Relaxed surfaces of K3AsS4 (Pnma)

Miller indices refer to the conventional cell with roughly a = 9.1 Å, b = 10.6 Å, c = 9.0 Å. A slab's termination, or an adsorbate's site, needn't be the most stable one. Unless it was free, the lattice is the bulk crystal's, which may come from another functional.

A (001) slab (8 As, 24 K and 32 S atoms), relaxed in r2SCAN:
64
Lattice="9.1321 0 0 0 10.6255 0 0 0 34.3173" pbc="T T F"
S 1.526 7.969 7.676
K 8.802 5.589 8.454
K 8.802 10.349 8.454
S 0.087 2.656 9.479
K 3.454 2.656 9.477
S 6.118 0.873 9.747
S 6.118 4.44 9.747
As 1.849 7.969 9.809
As 7.199 2.656 10.338
S 2.906 6.175 10.433
S 2.906 9.763 10.433
K 5.569 7.969 10.722
S 9.015 7.969 10.829
K 0.508 0.463 12.114
K 0.508 4.85 12.114
S 2.854 2.656 12.498
S 7.393 2.656 12.501
K 5.111 0.449 12.91
K 5.111 4.864 12.91
K 1.276 7.969 13.987
S 4.668 7.969 13.97
S 7.685 6.168 14.497
S 7.685 9.77 14.497
As 2.584 2.656 14.653
As 6.596 7.969 15.011
S 1.496 0.863 15.198
S 1.496 4.45 15.198
S 4.529 2.656 15.638
K 7.88 2.656 15.597
K 4.05 5.788 16.696
K 4.05 10.15 16.696
S 1.708 7.969 17.157
S 6.274 7.969 17.16
K 8.616 5.788 17.622
K 8.616 10.15 17.622
K 3.314 2.656 18.72
S 9.095 2.656 18.679
S 6.062 0.863 19.119
S 6.062 4.45 19.119
As 2.03 7.969 19.306
As 7.15 2.656 19.665
S 3.119 6.168 19.821
S 3.119 9.77 19.821
S 0.102 7.969 20.347
K 5.842 7.969 20.33
K 0.545 0.449 21.407
K 0.545 4.864 21.407
S 2.827 2.656 21.817
S 7.42 2.656 21.819
K 5.074 0.463 22.204
K 5.074 4.85 22.204
S 4.449 7.969 23.489
K 1.003 7.969 23.595
S 7.472 6.175 23.884
S 7.472 9.763 23.884
As 2.633 2.656 23.979
As 6.415 7.969 24.509
S 1.551 0.873 24.57
S 1.551 4.44 24.57
S 4.653 2.656 24.838
K 8.02 2.656 24.84
K 4.236 5.589 25.863
K 4.236 10.349 25.863
S 6.092 7.969 26.642

A (011) slab (8 As, 24 K and 32 S atoms), relaxed in r2SCAN:
64
Lattice="9.1321 0 0 0 14.1733 0 0 0 28.9985" pbc="T T F"
S 7.648 1.905 7.83
S 6.05 8.992 7.83
K 1.191 3.378 8.869
S 4.573 3.456 8.863
K 3.375 10.465 8.869
S 9.125 10.543 8.863
K 4.292 0.174 9.296
K 0.274 7.261 9.296
As 6.592 2.855 9.434
As 7.106 9.941 9.434
K 5.271 6.496 9.741
K 8.427 13.583 9.741
S 7.723 4.546 10.233
S 5.975 11.632 10.233
S 1.697 1.196 10.872
S 2.869 8.282 10.872
S 6.393 1.442 11.101
S 7.305 8.529 11.101
S 1.419 5.262 11.782
S 3.147 12.348 11.782
K 4.013 3.251 12.101
K 0.553 10.338 12.101
As 2.576 6.925 12.551
As 1.99 14.012 12.551
K 8.707 2.671 12.819
K 4.991 9.757 12.819
S 4.501 6.255 13.316
K 7.855 6.359 13.277
S 0.065 13.342 13.316
K 5.843 13.446 13.277
S 3.035 0.887 14.13
S 1.531 7.974 14.13
S 6.097 2.629 14.869
S 7.601 9.716 14.869
K 3.289 4.244 15.722
S 9.067 4.349 15.682
K 1.277 11.331 15.722
S 4.631 11.435 15.682
K 0.425 0.846 16.18
K 4.141 7.933 16.18
As 7.142 3.678 16.448
As 6.556 10.765 16.448
K 5.119 0.265 16.897
K 8.579 7.352 16.897
S 5.985 5.342 17.216
S 7.713 12.428 17.216
S 2.739 2.075 17.897
S 1.827 9.161 17.897
S 7.435 2.321 18.126
S 6.263 9.408 18.126
S 3.157 6.058 18.766
S 1.409 13.144 18.766
K 0.705 4.107 19.258
K 3.861 11.194 19.258
As 2.54 0.662 19.565
As 2.026 7.749 19.565
K 4.84 3.342 19.702
K 8.858 10.429 19.702
S 4.559 0.061 20.136
K 7.941 0.138 20.129
S 0.007 7.147 20.136
K 5.757 7.225 20.129
S 1.484 1.612 21.168
S 3.082 8.698 21.168

A (111) slab (8 As, 24 K and 32 S atoms), relaxed in r2SCAN with the first 24 atoms held:
64
Lattice="13.091 0 0 -6.3704 12.4786 0 0 0 26.3578" pbc="T T F"
S -2.582 10.447 11.041
S 6.905 8.204 11.259
S -0.662 1.855 11.436
S 2.232 3.845 11.629
S 8.286 3.594 12.036
K -5.736 11.43 11.979
K 4.433 1.437 12.114
K 5.386 5.125 12.085
S 3.498 7.664 12.135
K 1.549 10.234 12.134
S -0.809 7.607 12.227
K 9.902 0.888 13.006
K 9.209 6.915 13.352
S 6.829 0.195 14.131
S 2.522 0.139 14.223
K 1.587 6.365 14.244
K -1.899 10.048 14.224
K 0.634 2.677 14.273
S 10.825 4.208 14.322
K 5.386 8.851 14.379
S 3.788 3.958 14.729
S 6.682 5.947 14.922
S 5.836 12.078 15.099
S 2.232 9.835 15.317
K 2.724 10.391 8.254
S 0.385 3.61 8.587
S 9.111 3.585 8.565
K 11.209 1.361 8.705
S 4.523 7.84 8.691
K 7.18 5.95 8.911
K -4.774 9.873 8.956
K -1.049 12.414 8.983
S 0.166 9.27 9.218
S -2.83 7.363 9.299
S 5.769 3.03 9.624
K 1.684 6.35 9.722
S 2.21 0.714 9.802
S 8.29 0.531 10.132
As 7.864 2.692 10.088
As 1.096 2.536 10.308
As -1.527 8.64 10.439
As 4.838 8.603 10.703
S 4.511 10.755 10.721
K -1.915 4.711 10.85
K 7.935 3.091 15.508
S -4.862 9.526 15.637
As -5.188 11.678 15.655
As 1.177 11.641 15.919
As 4.924 5.267 16.05
S -2.27 7.272 16.226
As -1.844 5.111 16.27
K 4.336 1.452 16.636
S 3.81 7.089 16.556
S 0.251 4.772 16.733
S 8.85 0.44 17.059
S -0.516 11.012 17.14
K 11.931 1.852 17.447
K 0.699 7.867 17.375
K 4.424 10.408 17.401
K 7.902 6.441 17.653
S -4.874 12.441 17.667
S 5.636 4.193 17.771
S 10 4.218 17.793
K -3.075 9.89 18.104
